Relaxed structures: CaRhNi

In CaRhNi, every Ca atom was replaced by Sr or Y. Each began in the structure of CaRhNi, and the atoms and the lattice relaxed within its symmetry.

CaRhNi (Imma), relaxed in PBEsol (our DFT code):
{"group": "Imma", "cell": {"a": 5.026, "b": 5.272, "c": 7.212}, "sites": [["Ca", "4e", 0, 0.25, 0.3759], ["Ni", "4d", 0.25, 0.25, 0.75], ["Rh", "4a", 0, 0, 0]]}

CaRhNi (Imma), relaxed in MS0 (VASP):
{"group": "Imma", "cell": {"a": 5.081, "b": 5.304, "c": 7.267}, "sites": [["Ca", "4e", 0, 0.25, 0.3755], ["Ni", "4d", 0.25, 0.25, 0.75], ["Rh", "4a", 0, 0, 0]]}

CaRhNi (Imma), relaxed in r2SCAN+rVV10 (our DFT code):
{"group": "Imma", "cell": {"a": 5.024, "b": 5.307, "c": 7.222}, "sites": [["Ca", "4e", 0, 0.25, 0.3762], ["Ni", "4d", 0.25, 0.25, 0.75], ["Rh", "4a", 0, 0, 0]]}

CaRhNi (Imma), relaxed in vdW-DF-cx (SIESTA):
{"group": "Imma", "cell": {"a": 5.026, "b": 5.298, "c": 7.229}, "sites": [["Ca", "4e", 0, 0.25, 0.3758], ["Ni", "4d", 0.25, 0.25, 0.75], ["Rh", "4a", 0, 0, 0]]}

SrRhNi (Imma), relaxed in PBEsol (our DFT code):
{"group": "Imma", "cell": {"a": 5.202, "b": 5.378, "c": 7.396}, "sites": [["Ni", "4d", 0.25, 0.25, 0.75], ["Rh", "4a", 0, 0, 0], ["Sr", "4e", 0, 0.25, 0.3753]]}

SrRhNi (Imma), relaxed in r2SCAN+rVV10 (our DFT code):
{"group": "Imma", "cell": {"a": 5.205, "b": 5.428, "c": 7.416}, "sites": [["Ni", "4d", 0.25, 0.25, 0.75], ["Rh", "4a", 0, 0, 0], ["Sr", "4e", 0, 0.25, 0.3756]]}

YRhNi (Imma), relaxed in PBEsol (our DFT code):
{"group": "Imma", "cell": {"a": 4.979, "b": 5.322, "c": 7.221}, "sites": [["Ni", "4d", 0.25, 0.25, 0.75], ["Rh", "4a", 0, 0, 0], ["Y", "4e", 0, 0.25, 0.3792]]}

YRhNi (Imma), relaxed in MS0 (VASP):
{"group": "Imma", "cell": {"a": 4.995, "b": 5.358, "c": 7.263}, "sites": [["Ni", "4d", 0.25, 0.25, 0.75], ["Rh", "4a", 0, 0, 0], ["Y", "4e", 0, 0.25, 0.3796]]}

YRhNi (Imma), relaxed in r2SCAN+rVV10 (our DFT code):
{"group": "Imma", "cell": {"a": 4.984, "b": 5.356, "c": 7.247}, "sites": [["Ni", "4d", 0.25, 0.25, 0.75], ["Rh", "4a", 0, 0, 0], ["Y", "4e", 0, 0.25, 0.3799]]}

YRhNi (Imma), relaxed in vdW-DF-cx (SIESTA):
{"group": "Imma", "cell": {"a": 4.998, "b": 5.334, "c": 7.227}, "sites": [["Ni", "4d", 0.25, 0.25, 0.75], ["Rh", "4a", 0, 0, 0], ["Y", "4e", 0, 0.25, 0.3791]]}

SrRhNi (Imma), held on the lattice of CaRhNi, relaxed in r2SCAN (our DFT code):
{"group": "Imma", "cell": {"a": 5.046, "b": 5.328, "c": 7.25}, "sites": [["Ni", "4d", 0.25, 0.25, 0.75], ["Rh", "4a", 0, 0, 0], ["Sr", "4e", 0, 0.25, 0.3758]]}

SrRhNi (Imma), held on the lattice of CaRhNi, relaxed in PBEsol (our DFT code):
{"group": "Imma", "cell": {"a": 5.026, "b": 5.272, "c": 7.212}, "sites": [["Ni", "4d", 0.25, 0.25, 0.75], ["Rh", "4a", 0, 0, 0], ["Sr", "4e", 0, 0.25, 0.3755]]}

SrRhNi (Imma), held on the lattice of CaRhNi, relaxed in r2SCAN+rVV10 (our DFT code):
{"group": "Imma", "cell": {"a": 5.025, "b": 5.307, "c": 7.222}, "sites": [["Ni", "4d", 0.25, 0.25, 0.75], ["Rh", "4a", 0, 0, 0], ["Sr", "4e", 0, 0.25, 0.3758]]}
